Relaxed structures: FrRb2Ag3Sb2

In FrRb2Ag3Sb2, every Sb atom was replaced by P, As or Bi. Each began in the structure of FrRb2Ag3Sb2, and the atoms and the lattice relaxed within its symmetry.

FrRb2Ag3Sb2 (R-3m), relaxed in HSE06 (our DFT code):
{"group": "R-3m", "cell": {"a": 6.57, "c": 23.255}, "sites": [["Ag", "9d", 0, 0.5, 0.5], ["Fr", "3a", 0, 0, 0], ["Rb", "6c", 0, 0, 0.4127], ["Sb", "6c", 0, 0, 0.25]]}

FrRb2Ag3Sb2 (R-3m), relaxed in rev-vdW-DF2 (VASP):
{"group": "R-3m", "cell": {"a": 6.439, "c": 22.955}, "sites": [["Ag", "9d", 0, 0.5, 0.5], ["Fr", "3a", 0, 0, 0], ["Rb", "6c", 0, 0, 0.4147], ["Sb", "6c", 0, 0, 0.2532]]}

FrRb2Ag3Sb2 (R-3m), relaxed in MS0 (VASP):
{"group": "R-3m", "cell": {"a": 6.553, "c": 23.024}, "sites": [["Ag", "9d", 0, 0.5, 0.5], ["Fr", "3a", 0, 0, 0], ["Rb", "6c", 0, 0, 0.4127], ["Sb", "6c", 0, 0, 0.2487]]}

FrRb2Ag3Sb2 (R-3m), relaxed in MS2 (VASP):
{"group": "R-3m", "cell": {"a": 6.446, "c": 23.113}, "sites": [["Ag", "9d", 0, 0.5, 0.5], ["Fr", "3a", 0, 0, 0], ["Rb", "6c", 0, 0, 0.4132], ["Sb", "6c", 0, 0, 0.2504]]}

FrRb2Ag3Sb2 (R-3m), relaxed in B1WC (VASP):
{"group": "R-3m", "cell": {"a": 6.4, "c": 22.951}, "sites": [["Ag", "9d", 0, 0.5, 0.5], ["Fr", "3a", 0, 0, 0], ["Rb", "6c", 0, 0, 0.4131], ["Sb", "6c", 0, 0, 0.2514]]}

FrRb2Ag3P2 (R-3m), relaxed in PBEsol (our DFT code):
{"group": "R-3m", "cell": {"a": 6.117, "c": 21.165}, "sites": [["Ag", "9d", 0, 0.5, 0.5], ["Fr", "3a", 0, 0, 0], ["P", "6c", 0, 0, 0.2455], ["Rb", "6c", 0, 0, 0.4078]]}

FrRb2Ag3P2 (R-3m), relaxed in rev-vdW-DF2 (VASP):
{"group": "R-3m", "cell": {"a": 6.172, "c": 21.24}, "sites": [["Ag", "9d", 0, 0.5, 0.5], ["Fr", "3a", 0, 0, 0], ["P", "6c", 0, 0, 0.2465], ["Rb", "6c", 0, 0, 0.4083]]}

FrRb2Ag3P2 (R-3m), relaxed in MS0 (VASP):
{"group": "R-3m", "cell": {"a": 6.247, "c": 21.39}, "sites": [["Ag", "9d", 0, 0.5, 0.5], ["Fr", "3a", 0, 0, 0], ["P", "6c", 0, 0, 0.2434], ["Rb", "6c", 0, 0, 0.4079]]}

FrRb2Ag3P2 (R-3m), relaxed in MS2 (VASP):
{"group": "R-3m", "cell": {"a": 6.158, "c": 21.446}, "sites": [["Ag", "9d", 0, 0.5, 0.5], ["Fr", "3a", 0, 0, 0], ["P", "6c", 0, 0, 0.2452], ["Rb", "6c", 0, 0, 0.408]]}

FrRb2Ag3P2 (R-3m), relaxed in B1WC (VASP):
{"group": "R-3m", "cell": {"a": 6.134, "c": 21.172}, "sites": [["Ag", "9d", 0, 0.5, 0.5], ["Fr", "3a", 0, 0, 0], ["P", "6c", 0, 0, 0.2452], ["Rb", "6c", 0, 0, 0.4072]]}

FrRb2Ag3As2 (R-3m), relaxed in rev-vdW-DF2 (VASP):
{"group": "R-3m", "cell": {"a": 6.234, "c": 21.841}, "sites": [["Ag", "9d", 0, 0.5, 0.5], ["As", "6c", 0, 0, 0.2501], ["Fr", "3a", 0, 0, 0], ["Rb", "6c", 0, 0, 0.4106]]}

FrRb2Ag3As2 (R-3m), relaxed in MS0 (VASP):
{"group": "R-3m", "cell": {"a": 6.324, "c": 21.912}, "sites": [["Ag", "9d", 0, 0.5, 0.5], ["As", "6c", 0, 0, 0.2459], ["Fr", "3a", 0, 0, 0], ["Rb", "6c", 0, 0, 0.4095]]}

FrRb2Ag3As2 (R-3m), relaxed in MS2 (VASP):
{"group": "R-3m", "cell": {"a": 6.229, "c": 21.974}, "sites": [["Ag", "9d", 0, 0.5, 0.5], ["As", "6c", 0, 0, 0.2477], ["Fr", "3a", 0, 0, 0], ["Rb", "6c", 0, 0, 0.4096]]}

FrRb2Ag3As2 (R-3m), relaxed in B1WC (VASP):
{"group": "R-3m", "cell": {"a": 6.191, "c": 21.758}, "sites": [["Ag", "9d", 0, 0.5, 0.5], ["As", "6c", 0, 0, 0.2486], ["Fr", "3a", 0, 0, 0], ["Rb", "6c", 0, 0, 0.4092]]}

FrRb2Ag3Bi2 (R-3m), relaxed in PBEsol (our DFT code):
{"group": "R-3m", "cell": {"a": 6.43, "c": 23.285}, "sites": [["Ag", "9d", 0, 0.5, 0.5], ["Bi", "6c", 0, 0, 0.255], ["Fr", "3a", 0, 0, 0], ["Rb", "6c", 0, 0, 0.4164]]}

FrRb2Ag3Bi2 (R-3m), relaxed in rev-vdW-DF2 (VASP):
{"group": "R-3m", "cell": {"a": 6.5, "c": 23.324}, "sites": [["Ag", "9d", 0, 0.5, 0.5], ["Bi", "6c", 0, 0, 0.2561], ["Fr", "3a", 0, 0, 0], ["Rb", "6c", 0, 0, 0.4171]]}

FrRb2Ag3Bi2 (R-3m), relaxed in MS0 (VASP):
{"group": "R-3m", "cell": {"a": 6.609, "c": 23.383}, "sites": [["Ag", "9d", 0, 0.5, 0.5], ["Bi", "6c", 0, 0, 0.2519], ["Fr", "3a", 0, 0, 0], ["Rb", "6c", 0, 0, 0.4155]]}

FrRb2Ag3Bi2 (R-3m), relaxed in MS2 (VASP):
{"group": "R-3m", "cell": {"a": 6.505, "c": 23.45}, "sites": [["Ag", "9d", 0, 0.5, 0.5], ["Bi", "6c", 0, 0, 0.2536], ["Fr", "3a", 0, 0, 0], ["Rb", "6c", 0, 0, 0.4159]]}

FrRb2Ag3Bi2 (R-3m), relaxed in B1WC (VASP):
{"group": "R-3m", "cell": {"a": 6.459, "c": 23.328}, "sites": [["Ag", "9d", 0, 0.5, 0.5], ["Bi", "6c", 0, 0, 0.2543], ["Fr", "3a", 0, 0, 0], ["Rb", "6c", 0, 0, 0.4152]]}

FrRb2Ag3As2 (R-3m), held on the lattice of FrRb2Ag3Sb2, relaxed in HSE06 (our DFT code):
{"group": "R-3m", "cell": {"a": 6.574, "c": 23.273}, "sites": [["Ag", "9d", 0, 0.5, 0.5], ["As", "6c", 0, 0, 0.2413], ["Fr", "3a", 0, 0, 0], ["Rb", "6c", 0, 0, 0.4118]]}

FrRb2Ag3As2 (R-3m), held on the lattice of FrRb2Ag3Sb2, relaxed in PBEsol (our DFT code):
{"group": "R-3m", "cell": {"a": 6.372, "c": 22.898}, "sites": [["Ag", "9d", 0, 0.5, 0.5], ["As", "6c", 0, 0, 0.2434], ["Fr", "3a", 0, 0, 0], ["Rb", "6c", 0, 0, 0.4126]]}

FrRb2Ag3As2 (R-3m), held on the lattice of FrRb2Ag3Sb2, relaxed in r2SCAN (our DFT code):
{"group": "R-3m", "cell": {"a": 6.492, "c": 23.238}, "sites": [["Ag", "9d", 0, 0.5, 0.5], ["As", "6c", 0, 0, 0.2423], ["Fr", "3a", 0, 0, 0], ["Rb", "6c", 0, 0, 0.4124]]}

FrRb2Ag3As2 (R-3m), held on the lattice of FrRb2Ag3Sb2, relaxed in rev-vdW-DF2 (VASP):
{"group": "R-3m", "cell": {"a": 6.438, "c": 22.949}, "sites": [["Ag", "9d", 0, 0.5, 0.5], ["As", "6c", 0, 0, 0.2448], ["Fr", "3a", 0, 0, 0], ["Rb", "6c", 0, 0, 0.4126]]}

FrRb2Ag3As2 (R-3m), held on the lattice of FrRb2Ag3Sb2, relaxed in MS0 (VASP):
{"group": "R-3m", "cell": {"a": 6.556, "c": 23.032}, "sites": [["Ag", "9d", 0, 0.5, 0.5], ["As", "6c", 0, 0, 0.24], ["Fr", "3a", 0, 0, 0], ["Rb", "6c", 0, 0, 0.4118]]}

FrRb2Ag3As2 (R-3m), held on the lattice of FrRb2Ag3Sb2, relaxed in MS2 (VASP):
{"group": "R-3m", "cell": {"a": 6.445, "c": 23.118}, "sites": [["Ag", "9d", 0, 0.5, 0.5], ["As", "6c", 0, 0, 0.242], ["Fr", "3a", 0, 0, 0], ["Rb", "6c", 0, 0, 0.4121]]}

FrRb2Ag3As2 (R-3m), held on the lattice of FrRb2Ag3Sb2, relaxed in B1WC (VASP):
{"group": "R-3m", "cell": {"a": 6.396, "c": 22.975}, "sites": [["Ag", "9d", 0, 0.5, 0.5], ["As", "6c", 0, 0, 0.2428], ["Fr", "3a", 0, 0, 0], ["Rb", "6c", 0, 0, 0.412]]}
